Relaxed structures from a DFT study of O at the Σ19 (331)[1-10] symmetric tilt grain boundary in fcc Cu

They can include metastable forms and reference structures, such as a clean host or a free molecule. Learned potentials proposed many of the starting structures, and made any amorphous part.

A periodic cell (Cu224O), relaxed in r2SCAN with the first 40 atoms held:
225
Lattice="10.1135 0 0 5.0567 11.0209 0 0 0 23.4153" pbc="T T T"
Cu 6.321 10.588 0.041
Cu 8.849 10.588 0.041
Cu 11.377 10.588 0.041
Cu 13.906 10.588 0.041
Cu 3.793 7.366 0.924
Cu 6.321 7.366 0.924
Cu 8.849 7.366 0.924
Cu 11.377 7.366 0.924
Cu 2.528 1.456 1.102
Cu 5.057 1.456 1.102
Cu 7.585 1.456 1.102
Cu 10.113 1.456 1.102
Cu 3.793 3.481 1.735
Cu 6.321 3.481 1.735
Cu 8.849 3.481 1.735
Cu 11.377 3.481 1.735
Cu 5.057 9.271 1.764
Cu 7.585 9.271 1.764
Cu 10.113 9.271 1.764
Cu 12.641 9.271 1.764
Cu 2.528 3.761 21.651
Cu 5.057 3.761 21.651
Cu 7.585 3.761 21.651
Cu 10.113 3.761 21.651
Cu 6.321 8.992 21.681
Cu 8.849 8.992 21.681
Cu 11.377 8.992 21.681
Cu 13.906 8.992 21.681
Cu 5.057 6.966 22.313
Cu 7.585 6.966 22.313
Cu 10.113 6.966 22.313
Cu 12.641 6.966 22.313
Cu 1.264 1.856 22.492
Cu 3.793 1.856 22.492
Cu 6.321 1.856 22.492
Cu 8.849 1.856 22.492
Cu 3.793 5.078 23.374
Cu 6.321 5.078 23.374
Cu 8.849 5.078 23.374
Cu 11.377 5.078 23.374
Cu 5.057 5.625 2.306
Cu 7.585 5.626 2.31
Cu 10.113 5.627 2.309
Cu 12.642 5.626 2.309
Cu 1.262 0.125 2.71
Cu 3.791 0.127 2.716
Cu 6.319 0.127 2.716
Cu 8.848 0.125 2.708
Cu 3.791 7.688 3.335
Cu 6.319 7.687 3.335
Cu 8.848 7.691 3.337
Cu 11.376 7.692 3.336
Cu 5.056 2.149 3.484
Cu 7.583 2.15 3.477
Cu 10.113 2.15 3.476
Cu 2.528 2.15 3.478
Cu 3.793 4.234 4.112
Cu 6.319 4.235 4.112
Cu 8.848 4.237 4.11
Cu 11.378 4.235 4.111
Cu 5.055 9.678 4.271
Cu 7.584 9.682 4.275
Cu 10.112 9.686 4.28
Cu 12.64 9.682 4.275
Cu 5.055 6.24 4.913
Cu 7.585 6.244 4.912
Cu 10.113 6.244 4.913
Cu 12.64 6.243 4.912
Cu 1.264 0.679 5.126
Cu 3.79 0.68 5.144
Cu 6.322 0.681 5.143
Cu 8.847 0.679 5.125
Cu 2.528 2.74 5.845
Cu 7.582 2.741 5.844
Cu 10.112 2.742 5.839
Cu 3.789 8.241 5.84
Cu 6.322 8.241 5.84
Cu 8.85 8.247 5.845
Cu 11.374 8.247 5.845
Cu 5.055 2.736 5.857
Cu 3.788 4.793 6.556
Cu 6.321 4.793 6.556
Cu 8.848 4.795 6.556
Cu 11.375 4.796 6.556
Cu 5.055 10.241 6.752
Cu 7.585 10.248 6.772
Cu 12.637 10.248 6.771
Cu 10.111 10.255 6.782
Cu 5.055 6.806 7.406
Cu 7.588 6.806 7.412
Cu 10.112 6.809 7.413
Cu 12.635 6.805 7.412
Cu 1.263 1.24 7.551
Cu 3.791 1.243 7.592
Cu 6.318 1.242 7.591
Cu 8.845 1.241 7.55
Cu 2.53 3.332 8.222
Cu 5.055 3.333 8.225
Cu 7.579 3.33 8.221
Cu 10.111 3.329 8.216
Cu 6.325 8.791 8.342
Cu 13.898 8.791 8.341
Cu 8.85 8.808 8.352
Cu 11.374 8.808 8.352
Cu 8.851 5.347 8.992
Cu 11.371 5.348 8.993
Cu 3.789 5.354 8.984
Cu 6.32 5.353 8.984
Cu 5.054 10.801 9.271
Cu 7.589 10.854 9.369
Cu 10.11 10.874 9.391
Cu 12.632 10.854 9.37
Cu 1.312 1.985 9.887
Cu 8.793 1.983 9.887
Cu 5.053 7.232 9.918
Cu 7.583 7.239 9.916
Cu 12.636 7.239 9.916
Cu 10.109 7.25 9.913
Cu 3.797 2.003 9.978
Cu 6.306 2.002 9.978
Cu 2.527 4.04 10.622
Cu 5.053 4.039 10.614
Cu 7.579 4.04 10.62
Cu 10.11 4.039 10.626
Cu 6.311 9.128 10.768
Cu 8.843 9.139 10.777
Cu 11.371 9.139 10.778
Cu 13.904 9.127 10.768
O 10.108 1.812 11.451
Cu 8.847 5.968 11.646
Cu 11.367 5.968 11.647
Cu 3.785 5.955 11.661
Cu 6.315 5.955 11.661
Cu 8.763 0.35 11.759
Cu 1.354 0.353 11.756
Cu 3.818 0.407 11.764
Cu 6.3 0.406 11.765
Cu 3.8 3.692 12.655
Cu 6.317 3.692 12.655
Cu 8.819 3.777 12.712
Cu 11.413 3.777 12.714
Cu 5.057 9.532 12.802
Cu 7.587 9.529 12.805
Cu 10.112 9.523 12.811
Cu 12.638 9.527 12.806
Cu 2.549 1.781 13.495
Cu 5.059 1.768 13.467
Cu 7.568 1.782 13.493
Cu 10.115 1.812 13.518
Cu 3.795 7.526 13.464
Cu 6.319 7.526 13.464
Cu 8.845 7.524 13.465
Cu 11.382 7.523 13.465
Cu 2.544 5.415 14.083
Cu 5.057 5.401 14.053
Cu 7.571 5.414 14.082
Cu 10.114 5.42 14.09
Cu 6.324 10.898 14.404
Cu 8.852 10.89 14.409
Cu 11.378 10.89 14.408
Cu 13.904 10.897 14.403
Cu 3.798 3.33 15.068
Cu 6.317 3.33 15.067
Cu 8.845 3.329 15.086
Cu 11.383 3.328 15.088
Cu 5.058 8.877 15.194
Cu 7.587 8.874 15.197
Cu 10.115 8.87 15.197
Cu 12.644 8.872 15.198
Cu 3.796 6.793 15.852
Cu 6.319 6.792 15.851
Cu 8.848 6.792 15.857
Cu 11.379 6.792 15.858
Cu 2.53 1.321 15.993
Cu 5.058 1.324 15.985
Cu 7.584 1.322 15.991
Cu 10.114 1.324 15.98
Cu 5.057 4.771 16.645
Cu 2.53 4.77 16.651
Cu 7.584 4.77 16.651
Cu 10.114 4.771 16.659
Cu 6.322 10.334 16.852
Cu 8.851 10.334 16.853
Cu 11.378 10.334 16.852
Cu 13.906 10.333 16.852
Cu 1.265 2.751 17.573
Cu 3.792 2.753 17.565
Cu 6.322 2.755 17.564
Cu 8.85 2.752 17.572
Cu 5.057 8.28 17.57
Cu 7.584 8.278 17.573
Cu 10.113 8.278 17.573
Cu 12.643 8.278 17.574
Cu 3.793 6.212 18.284
Cu 6.319 6.212 18.283
Cu 8.848 6.213 18.287
Cu 11.378 6.213 18.288
Cu 2.529 0.749 18.498
Cu 7.586 0.75 18.497
Cu 5.057 0.752 18.496
Cu 10.114 0.751 18.491
Cu 2.53 4.185 19.139
Cu 5.057 4.185 19.134
Cu 7.585 4.186 19.138
Cu 10.114 4.186 19.14
Cu 6.321 9.763 19.303
Cu 8.849 9.762 19.303
Cu 11.378 9.762 19.304
Cu 13.906 9.762 19.304
Cu 5.056 7.672 19.936
Cu 7.583 7.673 19.938
Cu 10.112 7.672 19.939
Cu 12.641 7.672 19.939
Cu 1.264 2.188 20.079
Cu 3.793 2.189 20.077
Cu 6.322 2.189 20.077
Cu 8.85 2.189 20.079
Cu 3.793 5.642 20.703
Cu 6.32 5.642 20.702
Cu 8.849 5.642 20.704
Cu 11.378 5.642 20.704
Cu 2.528 0.121 21.104
Cu 5.056 0.12 21.106
Cu 7.585 0.12 21.104
Cu 10.113 0.121 21.102

A periodic cell (Cu224O), relaxed in r2SCAN with the first 40 atoms held:
225
Lattice="10.1135 0 0 5.0567 11.0209 0 0 0 23.4153" pbc="T T T"
Cu 6.321 10.588 0.041
Cu 8.849 10.588 0.041
Cu 11.377 10.588 0.041
Cu 13.906 10.588 0.041
Cu 3.793 7.366 0.924
Cu 6.321 7.366 0.924
Cu 8.849 7.366 0.924
Cu 11.377 7.366 0.924
Cu 2.528 1.456 1.102
Cu 5.057 1.456 1.102
Cu 7.585 1.456 1.102
Cu 10.113 1.456 1.102
Cu 3.793 3.481 1.735
Cu 6.321 3.481 1.735
Cu 8.849 3.481 1.735
Cu 11.377 3.481 1.735
Cu 5.057 9.271 1.764
Cu 7.585 9.271 1.764
Cu 10.113 9.271 1.764
Cu 12.641 9.271 1.764
Cu 2.528 3.761 21.651
Cu 5.057 3.761 21.651
Cu 7.585 3.761 21.651
Cu 10.113 3.761 21.651
Cu 6.321 8.992 21.681
Cu 8.849 8.992 21.681
Cu 11.377 8.992 21.681
Cu 13.906 8.992 21.681
Cu 5.057 6.966 22.313
Cu 7.585 6.966 22.313
Cu 10.113 6.966 22.313
Cu 12.641 6.966 22.313
Cu 1.264 1.856 22.492
Cu 3.793 1.856 22.492
Cu 6.321 1.856 22.492
Cu 8.849 1.856 22.492
Cu 3.793 5.078 23.374
Cu 6.321 5.078 23.374
Cu 8.849 5.078 23.374
Cu 11.377 5.078 23.374
Cu 5.057 5.627 2.301
Cu 7.585 5.627 2.308
Cu 10.113 5.629 2.309
Cu 12.642 5.626 2.306
Cu 1.263 0.125 2.707
Cu 3.791 0.128 2.716
Cu 6.319 0.128 2.715
Cu 8.848 0.126 2.705
Cu 3.789 7.693 3.33
Cu 6.319 7.692 3.33
Cu 8.849 7.699 3.336
Cu 11.376 7.699 3.335
Cu 5.056 2.15 3.484
Cu 2.528 2.151 3.477
Cu 7.584 2.151 3.477
Cu 10.113 2.152 3.474
Cu 3.794 4.237 4.107
Cu 6.318 4.237 4.107
Cu 8.849 4.24 4.107
Cu 11.377 4.238 4.109
Cu 5.055 9.682 4.268
Cu 7.584 9.69 4.278
Cu 10.112 9.692 4.281
Cu 12.64 9.691 4.279
Cu 5.055 6.244 4.901
Cu 7.587 6.248 4.901
Cu 12.638 6.248 4.903
Cu 10.113 6.253 4.911
Cu 1.264 0.683 5.122
Cu 3.791 0.685 5.146
Cu 6.322 0.686 5.146
Cu 8.848 0.684 5.122
Cu 2.531 2.75 5.839
Cu 7.58 2.749 5.839
Cu 10.112 2.748 5.837
Cu 3.786 8.242 5.83
Cu 6.324 8.243 5.83
Cu 8.849 8.257 5.846
Cu 11.375 8.257 5.846
Cu 5.056 2.742 5.857
Cu 3.789 4.804 6.545
Cu 6.321 4.804 6.545
Cu 8.848 4.804 6.547
Cu 11.375 4.804 6.548
Cu 5.055 10.239 6.741
Cu 7.583 10.257 6.78
Cu 10.111 10.264 6.786
Cu 12.64 10.256 6.779
Cu 5.056 6.814 7.39
Cu 7.589 6.812 7.402
Cu 10.112 6.817 7.411
Cu 12.634 6.812 7.403
Cu 1.273 1.263 7.542
Cu 8.837 1.262 7.541
Cu 3.792 1.259 7.595
Cu 6.318 1.259 7.595
Cu 10.11 3.342 8.21
Cu 2.542 3.357 8.211
Cu 5.055 3.358 8.219
Cu 7.566 3.355 8.212
Cu 6.335 8.775 8.341
Cu 13.888 8.775 8.342
Cu 8.855 8.805 8.356
Cu 11.368 8.805 8.357
Cu 3.796 5.384 8.972
Cu 6.313 5.383 8.972
Cu 8.849 5.362 8.976
Cu 11.372 5.362 8.976
Cu 5.056 10.722 9.17
Cu 7.619 10.861 9.348
Cu 12.602 10.86 9.348
Cu 10.11 10.892 9.399
Cu 1.387 2.087 9.921
Cu 8.714 2.082 9.924
Cu 7.593 7.236 9.93
Cu 10.11 7.242 9.94
Cu 12.626 7.235 9.932
Cu 5.053 7.252 9.929
Cu 3.817 2.028 9.984
Cu 6.284 2.028 9.985
Cu 2.543 4.091 10.616
Cu 5.052 4.077 10.61
Cu 7.563 4.089 10.615
Cu 10.109 4.075 10.611
O 10.111 0.982 10.659
Cu 6.331 9.126 10.787
Cu 13.886 9.125 10.788
Cu 8.845 9.156 10.775
Cu 11.371 9.155 10.776
Cu 3.79 5.965 11.677
Cu 6.312 5.965 11.675
Cu 8.842 5.951 11.677
Cu 11.371 5.951 11.679
Cu 3.823 0.415 11.771
Cu 6.299 0.414 11.771
Cu 1.383 0.385 11.884
Cu 8.737 0.382 11.89
Cu 3.8 3.674 12.645
Cu 6.318 3.675 12.644
Cu 8.846 3.678 12.654
Cu 11.385 3.678 12.655
Cu 5.058 9.514 12.82
Cu 7.603 9.51 12.823
Cu 10.113 9.518 12.816
Cu 12.624 9.508 12.825
Cu 2.549 1.78 13.523
Cu 5.06 1.764 13.486
Cu 7.569 1.782 13.521
Cu 3.794 7.52 13.482
Cu 6.323 7.519 13.48
Cu 8.852 7.509 13.478
Cu 11.377 7.508 13.48
Cu 10.116 1.779 13.555
Cu 5.058 5.388 14.05
Cu 2.535 5.386 14.054
Cu 7.581 5.386 14.054
Cu 10.114 5.381 14.054
Cu 6.328 10.88 14.427
Cu 8.856 10.884 14.421
Cu 11.375 10.884 14.42
Cu 13.902 10.879 14.428
Cu 3.8 3.327 15.07
Cu 6.316 3.328 15.069
Cu 8.846 3.326 15.075
Cu 11.384 3.325 15.077
Cu 5.06 8.863 15.212
Cu 7.593 8.859 15.211
Cu 10.116 8.862 15.202
Cu 12.64 8.858 15.212
Cu 3.795 6.775 15.853
Cu 6.322 6.775 15.853
Cu 8.853 6.769 15.85
Cu 11.377 6.769 15.851
Cu 2.531 1.316 16.007
Cu 5.058 1.321 15.993
Cu 7.584 1.317 16.006
Cu 10.114 1.31 16.016
Cu 2.531 4.76 16.649
Cu 7.586 4.76 16.648
Cu 5.058 4.762 16.651
Cu 10.115 4.756 16.652
Cu 6.325 10.323 16.863
Cu 8.851 10.327 16.86
Cu 11.379 10.327 16.859
Cu 13.905 10.323 16.864
Cu 1.266 2.748 17.576
Cu 3.794 2.75 17.571
Cu 8.85 2.748 17.575
Cu 6.321 2.751 17.571
Cu 5.058 8.268 17.579
Cu 7.587 8.265 17.577
Cu 10.114 8.267 17.57
Cu 12.642 8.265 17.578
Cu 3.792 6.204 18.285
Cu 6.321 6.204 18.285
Cu 8.849 6.204 18.284
Cu 11.377 6.204 18.285
Cu 2.529 0.745 18.506
Cu 5.057 0.748 18.5
Cu 7.585 0.745 18.507
Cu 10.114 0.744 18.509
Cu 2.529 4.183 19.14
Cu 5.057 4.183 19.14
Cu 7.584 4.183 19.139
Cu 10.113 4.183 19.14
Cu 6.322 9.756 19.308
Cu 8.85 9.756 19.305
Cu 11.378 9.756 19.305
Cu 13.906 9.756 19.308
Cu 5.056 7.666 19.94
Cu 7.584 7.667 19.94
Cu 10.112 7.667 19.937
Cu 12.641 7.667 19.941
Cu 1.264 2.189 20.081
Cu 3.793 2.188 20.08
Cu 6.32 2.188 20.08
Cu 8.849 2.189 20.081
Cu 3.792 5.64 20.705
Cu 6.32 5.64 20.705
Cu 8.848 5.64 20.704
Cu 11.377 5.64 20.704
Cu 2.529 0.12 21.107
Cu 5.057 0.119 21.106
Cu 7.585 0.119 21.107
Cu 10.113 0.12 21.109

A periodic cell (Cu224O), relaxed in r2SCAN with the first 40 atoms held:
225
Lattice="10.1135 0 0 5.0567 11.0209 0 0 0 23.4153" pbc="T T T"
Cu 6.321 10.588 0.041
Cu 8.849 10.588 0.041
Cu 11.377 10.588 0.041
Cu 13.906 10.588 0.041
Cu 3.793 7.366 0.924
Cu 6.321 7.366 0.924
Cu 8.849 7.366 0.924
Cu 11.377 7.366 0.924
Cu 2.528 1.456 1.102
Cu 5.057 1.456 1.102
Cu 7.585 1.456 1.102
Cu 10.113 1.456 1.102
Cu 3.793 3.481 1.735
Cu 6.321 3.481 1.735
Cu 8.849 3.481 1.735
Cu 11.377 3.481 1.735
Cu 5.057 9.271 1.764
Cu 7.585 9.271 1.764
Cu 10.113 9.271 1.764
Cu 12.641 9.271 1.764
Cu 2.528 3.761 21.651
Cu 5.057 3.761 21.651
Cu 7.585 3.761 21.651
Cu 10.113 3.761 21.651
Cu 6.321 8.992 21.681
Cu 8.849 8.992 21.681
Cu 11.377 8.992 21.681
Cu 13.906 8.992 21.681
Cu 5.057 6.966 22.313
Cu 7.585 6.966 22.313
Cu 10.113 6.966 22.313
Cu 12.641 6.966 22.313
Cu 1.264 1.856 22.492
Cu 3.793 1.856 22.492
Cu 6.321 1.856 22.492
Cu 8.849 1.856 22.492
Cu 3.793 5.078 23.374
Cu 6.321 5.078 23.374
Cu 8.849 5.078 23.374
Cu 11.377 5.078 23.374
Cu 5.056 5.632 2.309
Cu 7.584 5.633 2.309
Cu 10.113 5.633 2.309
Cu 12.641 5.632 2.31
Cu 1.263 0.13 2.713
Cu 3.792 0.13 2.713
Cu 6.32 0.13 2.711
Cu 8.848 0.13 2.713
Cu 3.792 7.699 3.338
Cu 6.32 7.699 3.341
Cu 8.847 7.699 3.337
Cu 11.377 7.695 3.338
Cu 2.527 2.162 3.477
Cu 5.056 2.163 3.475
Cu 7.585 2.163 3.474
Cu 10.113 2.162 3.477
Cu 3.792 4.257 4.109
Cu 6.321 4.258 4.112
Cu 8.849 4.257 4.108
Cu 11.377 4.257 4.11
Cu 5.056 9.694 4.281
Cu 7.584 9.694 4.281
Cu 10.112 9.692 4.277
Cu 12.641 9.693 4.278
Cu 5.056 6.264 4.925
Cu 7.585 6.265 4.925
Cu 10.111 6.263 4.924
Cu 12.643 6.263 4.925
Cu 1.264 0.7 5.133
Cu 3.791 0.703 5.127
Cu 6.321 0.702 5.123
Cu 8.851 0.703 5.128
Cu 2.527 2.776 5.837
Cu 5.056 2.776 5.833
Cu 7.586 2.776 5.833
Cu 10.114 2.776 5.838
Cu 11.377 8.258 5.848
Cu 3.792 8.261 5.854
Cu 6.32 8.264 5.857
Cu 8.848 8.261 5.853
Cu 3.794 4.83 6.566
Cu 6.32 4.83 6.568
Cu 8.846 4.83 6.565
Cu 11.377 4.832 6.564
Cu 5.056 10.275 6.773
Cu 7.585 10.275 6.772
Cu 10.111 10.282 6.759
Cu 12.644 10.283 6.759
Cu 5.06 6.839 7.441
Cu 7.581 6.838 7.439
Cu 10.112 6.836 7.446
Cu 12.643 6.836 7.448
Cu 3.788 1.29 7.547
Cu 6.32 1.298 7.537
Cu 8.852 1.29 7.547
Cu 1.264 1.286 7.553
Cu 2.526 3.369 8.212
Cu 5.053 3.37 8.212
Cu 7.588 3.369 8.212
Cu 10.114 3.369 8.212
Cu 11.378 8.836 8.323
Cu 6.322 8.834 8.36
Cu 8.852 8.831 8.351
Cu 13.904 8.832 8.353
Cu 3.795 5.391 9.02
Cu 6.32 5.389 9.015
Cu 8.846 5.391 9.019
Cu 11.378 5.382 9.012
Cu 5.063 10.925 9.333
Cu 7.576 10.924 9.333
Cu 10.1 10.944 9.303
Cu 12.653 10.944 9.302
Cu 1.263 2.009 9.944
Cu 3.79 2.012 9.937
Cu 6.319 2.017 9.928
Cu 8.847 2.012 9.935
Cu 5.059 7.286 9.981
Cu 7.578 7.286 9.979
Cu 10.072 7.286 9.96
Cu 12.68 7.288 9.963
Cu 2.538 4.005 10.599
Cu 5.059 4.01 10.603
Cu 7.579 4.01 10.603
Cu 10.1 4.004 10.599
Cu 8.81 9.267 10.735
Cu 13.937 9.269 10.737
Cu 11.376 9.397 10.677
Cu 6.316 9.226 10.759
O 11.371 7.63 11.504
Cu 3.834 5.876 11.686
Cu 6.318 5.9 11.665
Cu 8.8 5.875 11.686
Cu 1.268 0.459 11.768
Cu 3.798 0.468 11.762
Cu 6.324 0.516 11.786
Cu 8.851 0.471 11.762
Cu 11.373 5.725 11.76
Cu 11.381 3.521 12.616
Cu 3.79 3.594 12.635
Cu 6.324 3.598 12.631
Cu 8.858 3.592 12.635
Cu 5.054 9.546 12.803
Cu 7.588 9.544 12.802
Cu 10.098 9.581 12.802
Cu 12.659 9.584 12.805
Cu 6.32 7.51 13.434
Cu 2.538 1.7 13.528
Cu 5.055 1.727 13.529
Cu 7.592 1.726 13.529
Cu 10.11 1.7 13.529
Cu 3.819 7.506 13.467
Cu 8.823 7.506 13.465
Cu 11.377 7.497 13.513
Cu 2.538 5.33 14.044
Cu 5.06 5.349 14.022
Cu 7.585 5.349 14.021
Cu 10.106 5.329 14.044
Cu 6.323 10.845 14.444
Cu 8.853 10.849 14.45
Cu 11.379 10.859 14.443
Cu 13.907 10.849 14.452
Cu 3.794 3.293 15.07
Cu 6.322 3.303 15.065
Cu 8.85 3.292 15.07
Cu 11.379 3.288 15.063
Cu 5.064 8.834 15.2
Cu 7.581 8.834 15.199
Cu 10.112 8.833 15.191
Cu 12.646 8.833 15.192
Cu 3.792 6.745 15.832
Cu 6.323 6.744 15.822
Cu 8.853 6.745 15.832
Cu 11.38 6.744 15.836
Cu 2.53 1.292 16.017
Cu 5.058 1.298 16.017
Cu 7.584 1.298 16.018
Cu 10.114 1.293 16.018
Cu 2.529 4.735 16.641
Cu 5.057 4.741 16.639
Cu 7.588 4.74 16.638
Cu 10.117 4.734 16.641
Cu 6.321 10.302 16.872
Cu 8.85 10.298 16.868
Cu 11.378 10.301 16.866
Cu 13.906 10.299 16.869
Cu 1.264 2.735 17.574
Cu 3.793 2.737 17.577
Cu 6.321 2.74 17.575
Cu 8.85 2.737 17.577
Cu 5.056 8.24 17.565
Cu 7.587 8.241 17.564
Cu 10.114 8.245 17.567
Cu 12.642 8.245 17.568
Cu 3.792 6.187 18.275
Cu 6.322 6.187 18.273
Cu 8.852 6.186 18.274
Cu 11.378 6.188 18.276
Cu 2.528 0.733 18.51
Cu 5.056 0.733 18.508
Cu 7.584 0.733 18.508
Cu 10.112 0.733 18.511
Cu 2.528 4.174 19.139
Cu 5.057 4.175 19.139
Cu 7.586 4.175 19.139
Cu 10.115 4.174 19.14
Cu 6.321 9.74 19.304
Cu 8.849 9.743 19.306
Cu 11.378 9.743 19.306
Cu 13.906 9.742 19.307
Cu 5.056 7.657 19.934
Cu 7.585 7.657 19.934
Cu 10.113 7.658 19.935
Cu 12.641 7.658 19.935
Cu 1.264 2.183 20.081
Cu 3.792 2.184 20.081
Cu 6.32 2.183 20.08
Cu 8.848 2.183 20.082
Cu 3.791 5.637 20.702
Cu 6.321 5.637 20.703
Cu 8.85 5.637 20.702
Cu 11.377 5.636 20.703
Cu 2.527 0.116 21.106
Cu 5.057 0.116 21.106
Cu 7.585 0.117 21.106
Cu 10.114 0.117 21.105

A periodic cell (Cu224O), relaxed in r2SCAN with the first 40 atoms held:
225
Lattice="10.1135 0 0 5.0567 11.0209 0 0 0 23.4153" pbc="T T T"
Cu 6.321 10.588 0.041
Cu 8.849 10.588 0.041
Cu 11.377 10.588 0.041
Cu 13.906 10.588 0.041
Cu 3.793 7.366 0.924
Cu 6.321 7.366 0.924
Cu 8.849 7.366 0.924
Cu 11.377 7.366 0.924
Cu 2.528 1.456 1.102
Cu 5.057 1.456 1.102
Cu 7.585 1.456 1.102
Cu 10.113 1.456 1.102
Cu 3.793 3.481 1.735
Cu 6.321 3.481 1.735
Cu 8.849 3.481 1.735
Cu 11.377 3.481 1.735
Cu 5.057 9.271 1.764
Cu 7.585 9.271 1.764
Cu 10.113 9.271 1.764
Cu 12.641 9.271 1.764
Cu 2.528 3.761 21.651
Cu 5.057 3.761 21.651
Cu 7.585 3.761 21.651
Cu 10.113 3.761 21.651
Cu 6.321 8.992 21.681
Cu 8.849 8.992 21.681
Cu 11.377 8.992 21.681
Cu 13.906 8.992 21.681
Cu 5.057 6.966 22.313
Cu 7.585 6.966 22.313
Cu 10.113 6.966 22.313
Cu 12.641 6.966 22.313
Cu 1.264 1.856 22.492
Cu 3.793 1.856 22.492
Cu 6.321 1.856 22.492
Cu 8.849 1.856 22.492
Cu 3.793 5.078 23.374
Cu 6.321 5.078 23.374
Cu 8.849 5.078 23.374
Cu 11.377 5.078 23.374
Cu 5.057 5.629 2.307
Cu 7.586 5.628 2.304
Cu 10.114 5.625 2.307
Cu 12.643 5.628 2.307
Cu 1.263 0.125 2.716
Cu 3.791 0.124 2.703
Cu 6.322 0.124 2.705
Cu 8.849 0.125 2.716
Cu 3.794 7.693 3.338
Cu 6.321 7.693 3.337
Cu 8.848 7.689 3.332
Cu 11.38 7.689 3.332
Cu 10.115 2.149 3.482
Cu 2.527 2.152 3.473
Cu 5.057 2.151 3.467
Cu 7.588 2.151 3.474
Cu 3.795 4.243 4.103
Cu 6.324 4.242 4.104
Cu 8.851 4.237 4.108
Cu 11.379 4.237 4.108
Cu 5.058 9.685 4.283
Cu 7.586 9.683 4.277
Cu 10.114 9.679 4.266
Cu 12.643 9.682 4.279
Cu 7.586 6.245 4.91
Cu 10.115 6.245 4.905
Cu 12.645 6.245 4.91
Cu 5.059 6.25 4.917
Cu 1.267 0.681 5.142
Cu 3.792 0.681 5.112
Cu 6.326 0.681 5.113
Cu 8.85 0.68 5.143
Cu 2.529 2.747 5.832
Cu 7.589 2.748 5.834
Cu 10.116 2.742 5.849
Cu 5.06 2.75 5.818
Cu 8.849 8.24 5.838
Cu 11.381 8.24 5.838
Cu 3.795 8.248 5.852
Cu 6.322 8.249 5.852
Cu 3.797 4.798 6.55
Cu 8.854 4.8 6.549
Cu 11.378 4.799 6.549
Cu 6.321 4.798 6.55
Cu 10.116 10.242 6.733
Cu 12.644 10.25 6.777
Cu 5.059 10.252 6.786
Cu 7.587 10.25 6.775
Cu 5.059 6.813 7.427
Cu 7.582 6.805 7.411
Cu 10.117 6.805 7.407
Cu 12.65 6.805 7.411
Cu 3.781 1.267 7.52
Cu 6.338 1.268 7.522
Cu 1.261 1.249 7.579
Cu 8.857 1.249 7.58
Cu 2.516 3.337 8.203
Cu 5.06 3.33 8.197
Cu 7.603 3.338 8.203
Cu 10.116 3.33 8.226
Cu 8.845 8.79 8.343
Cu 11.389 8.79 8.344
Cu 6.321 8.806 8.367
Cu 13.913 8.806 8.367
Cu 3.799 5.338 8.985
Cu 6.321 5.338 8.985
Cu 8.85 5.349 8.982
Cu 11.383 5.348 8.982
Cu 10.116 10.911 9.127
Cu 7.557 10.874 9.347
Cu 12.673 10.872 9.349
Cu 5.059 10.878 9.396
Cu 3.775 2.013 9.897
Cu 6.341 2.013 9.897
Cu 5.059 7.219 9.943
Cu 7.562 7.214 9.924
Cu 10.114 7.225 9.91
Cu 12.669 7.213 9.922
Cu 1.267 1.994 9.976
Cu 8.848 1.994 9.975
Cu 2.524 4.025 10.607
Cu 5.058 3.999 10.603
Cu 7.592 4.025 10.608
Cu 10.115 4.029 10.609
Cu 8.744 9.05 10.794
Cu 11.484 9.046 10.796
Cu 6.299 9.142 10.791
Cu 13.927 9.14 10.792
O 10.117 10.491 11.066
Cu 3.797 5.899 11.671
Cu 6.314 5.898 11.672
Cu 8.847 5.943 11.657
Cu 11.377 5.945 11.655
Cu 1.23 0.422 11.781
Cu 8.894 0.422 11.78
Cu 3.636 0.582 11.857
Cu 6.489 0.583 11.856
Cu 3.796 3.615 12.636
Cu 6.33 3.614 12.636
Cu 8.862 3.677 12.65
Cu 11.377 3.679 12.651
Cu 5.06 9.536 12.832
Cu 7.562 9.55 12.839
Cu 12.671 9.551 12.84
Cu 10.116 9.527 12.875
Cu 3.8 7.51 13.446
Cu 6.322 7.508 13.446
Cu 10.118 1.772 13.508
Cu 8.843 7.519 13.458
Cu 11.392 7.52 13.456
Cu 2.492 1.784 13.554
Cu 5.061 1.76 13.555
Cu 7.631 1.782 13.556
Cu 2.537 5.377 14.031
Cu 5.061 5.364 14.023
Cu 7.585 5.376 14.031
Cu 10.117 5.398 14.044
Cu 6.316 10.887 14.444
Cu 13.92 10.886 14.446
Cu 8.841 10.892 14.454
Cu 11.394 10.892 14.454
Cu 3.794 3.33 15.077
Cu 6.327 3.329 15.078
Cu 8.859 3.339 15.08
Cu 11.376 3.339 15.08
Cu 5.062 8.849 15.201
Cu 7.586 8.855 15.204
Cu 10.119 8.86 15.199
Cu 12.651 8.855 15.204
Cu 3.797 6.764 15.829
Cu 6.324 6.764 15.83
Cu 8.85 6.768 15.84
Cu 11.385 6.769 15.84
Cu 2.527 1.324 16.026
Cu 5.059 1.32 16.028
Cu 7.592 1.324 16.027
Cu 10.116 1.329 16.009
Cu 5.06 4.761 16.647
Cu 2.533 4.763 16.652
Cu 7.587 4.763 16.652
Cu 10.117 4.768 16.655
Cu 6.323 10.323 16.865
Cu 8.85 10.321 16.873
Cu 11.382 10.321 16.873
Cu 13.91 10.322 16.866
Cu 3.794 2.756 17.583
Cu 6.324 2.756 17.583
Cu 8.854 2.757 17.581
Cu 11.377 2.758 17.581
Cu 5.06 8.261 17.569
Cu 7.588 8.262 17.569
Cu 10.116 8.261 17.563
Cu 12.645 8.262 17.569
Cu 3.795 6.206 18.279
Cu 6.323 6.206 18.279
Cu 8.85 6.205 18.285
Cu 11.381 6.205 18.285
Cu 2.53 0.746 18.512
Cu 5.059 0.746 18.513
Cu 7.587 0.746 18.512
Cu 10.115 0.748 18.506
Cu 2.529 4.188 19.143
Cu 5.058 4.189 19.142
Cu 7.587 4.188 19.143
Cu 10.115 4.189 19.146
Cu 6.322 9.754 19.306
Cu 8.851 9.753 19.309
Cu 11.379 9.754 19.309
Cu 13.908 9.754 19.305
Cu 5.056 7.667 19.938
Cu 7.585 7.667 19.936
Cu 10.113 7.667 19.934
Cu 12.642 7.667 19.936
Cu 1.264 2.19 20.082
Cu 3.793 2.192 20.083
Cu 6.322 2.192 20.083
Cu 8.851 2.191 20.082
Cu 3.792 5.642 20.704
Cu 6.321 5.642 20.704
Cu 8.849 5.642 20.708
Cu 11.378 5.643 20.708
Cu 2.529 0.119 21.107
Cu 5.057 0.12 21.106
Cu 7.586 0.119 21.107
Cu 10.114 0.12 21.105
